Relaxed crystal structures

Ba2HgP2 (Cmc21), relaxed in r2SCAN+rVV10:
{"group": "Cmc2_1", "cell": {"a": 4.469, "b": 17.192, "c": 7.874}, "sites": [["Ba", "4a", 0, 0.296, 0.56], ["Ba", "4a", 0, 0.4626, 0.2228], ["Hg", "4a", 0, 0.1013, 0.3634], ["P", "4a", 0, 0.0621, 0.0242], ["P", "4a", 0, 0.3287, -0.0447]]}

Ba4HgCdP4 (Cm), relaxed in r2SCAN+rVV10:
{"group": "Cm", "cell": {"a": 17.081, "b": 4.473, "c": 7.918, "beta": 89.64}, "sites": [["Ba", "2a", 0.2963, 0, 0.56], ["Ba", "2a", 0.7038, 0, 0.062], ["Ba", "2a", 0.4598, 0, 0.2216], ["Ba", "2a", 0.5389, 0, 0.7285], ["Cd", "2a", 0.0956, 0, 0.373], ["Hg", "2a", 0.9005, 0, 0.8654], ["P", "2a", 0.0615, 0, 0.031], ["P", "2a", 0.9419, 0, 0.5237], ["P", "2a", 0.3284, 0, 0.9511], ["P", "2a", 0.6709, 0, 0.4533]]}

Ba4MgHgP4 (Cm), relaxed in r2SCAN+rVV10:
{"group": "Cm", "cell": {"a": 17.055, "b": 4.467, "c": 7.941, "beta": 89.83}, "sites": [["Ba", "2a", 0.2963, 0, 0.56], ["Ba", "2a", 0.7033, 0, 0.0621], ["Ba", "2a", 0.4573, 0, 0.223], ["Ba", "2a", 0.5388, 0, 0.7352], ["Mg", "2a", 0.0936, 0, 0.3759], ["Hg", "2a", 0.8998, 0, 0.8646], ["P", "2a", 0.0602, 0, 0.0405], ["P", "2a", 0.9434, 0, 0.5251], ["P", "2a", 0.3274, 0, 0.9494], ["P", "2a", 0.6664, 0, 0.4502]]}

Ba4HgZnP4 (Cm), relaxed in r2SCAN+rVV10:
{"group": "Cm", "cell": {"a": 17.745, "b": 4.359, "c": 7.773, "beta": 92}, "sites": [["Ba", "2a", 0.2963, 0, 0.56], ["Ba", "2a", 0.71, 0, 0.0588], ["Ba", "2a", 0.4721, 0, 0.239], ["Ba", "2a", 0.5372, 0, 0.733], ["Zn", "2a", 0.1183, 0, 0.3387], ["Hg", "2a", 0.8932, 0, 0.8579], ["P", "2a", 0.0728, 0, 0.0432], ["P", "2a", 0.9324, 0, 0.5341], ["P", "2a", 0.3338, 0, 0.9711], ["P", "2a", 0.664, 0, 0.4543]]}

BaMgHgP2 (P3m1), relaxed in r2SCAN+rVV10:
{"group": "P3m1", "cell": {"a": 4.37, "c": 7.543}, "sites": [["Ba", "1a", 0, 0, 0], ["Mg", "1b", "1/3", "2/3", 0.619], ["Hg", "1c", "2/3", "1/3", 0.3654], ["P", "1b", "1/3", "2/3", 0.266], ["P", "1c", "2/3", "1/3", 0.7259]]}

BaCdZnP2 (P3m1), relaxed in r2SCAN+rVV10:
{"group": "P3m1", "cell": {"a": 4.28, "c": 7.481}, "sites": [["Ba", "1a", 0, 0, 0], ["Zn", "1b", "1/3", "2/3", 0.6295], ["Cd", "1c", "2/3", "1/3", 0.3744], ["P", "1b", "1/3", "2/3", 0.2791], ["P", "1c", "2/3", "1/3", 0.7268]]}

Ba3HgCd5P6 (P31m), relaxed in r2SCAN+rVV10:
{"group": "P31m", "cell": {"a": 7.62, "c": 7.564}, "sites": [["Ba", "3c", 0.6669, 0, 0], ["Hg", "1a", 0, 0, 0.6518], ["Cd", "2b", "1/3", "2/3", 0.6264], ["Cd", "3c", 0.3294, 0, 0.3677], ["P", "1a", 0, 0, 0.2616], ["P", "2b", "1/3", "2/3", 0.2657], ["P", "3c", 0.3358, 0, 0.7315]]}

Ba4CdZnP4 (Cm), relaxed in r2SCAN+rVV10:
{"group": "Cm", "cell": {"a": 17.375, "b": 4.361, "c": 7.882, "beta": 86.68}, "sites": [["Ba", "2a", 0.2963, 0, 0.56], ["Ba", "2a", 0.7103, 0, 0.0687], ["Ba", "2a", 0.4645, 0, 0.2275], ["Ba", "2a", 0.539, 0, 0.7483], ["Cd", "2a", 0.1005, 0, 0.3802], ["Zn", "2a", 0.8921, 0, 0.834], ["P", "2a", 0.0738, 0, 0.0454], ["P", "2a", 0.9433, 0, 0.5396], ["P", "2a", 0.3435, 0, 0.9437], ["P", "2a", 0.6741, 0, 0.4666]]}

Ba4CdZnP4 (I222), relaxed in r2SCAN+rVV10:
{"group": "I222", "cell": {"a": 6.834, "b": 13.179, "c": 6.516}, "sites": [["Ba", "8k", 0.1873, 0.3591, 0.2546], ["Zn", "2a", 0, 0, 0], ["Cd", "2c", 0, 0, 0.5], ["P", "8k", 0.2056, 0.1084, 0.2364]]}

Ba4CdZnP4 (P21), relaxed in r2SCAN+rVV10:
{"group": "P2_1", "cell": {"a": 8.812, "b": 7.904, "c": 8.725, "beta": 104.61}, "sites": [["Ba", "2a", 0.399, 0.56, 0.5923], ["Ba", "2a", 0.8958, 0.5595, 0.5881], ["Ba", "2a", 0.4808, 0.2322, 0.9185], ["Ba", "2a", 0.9781, 0.2317, 0.9177], ["Zn", "2a", 0.2973, 0.3661, 0.1908], ["Cd", "2a", 0.7978, 0.3721, 0.1903], ["P", "2a", 0.279, 0.0444, 0.1197], ["P", "2a", 0.7793, 0.0294, 0.1143], ["P", "2a", 0.0942, 0.4442, 0.3329], ["P", "2a", 0.5716, 0.4451, 0.3314]]}
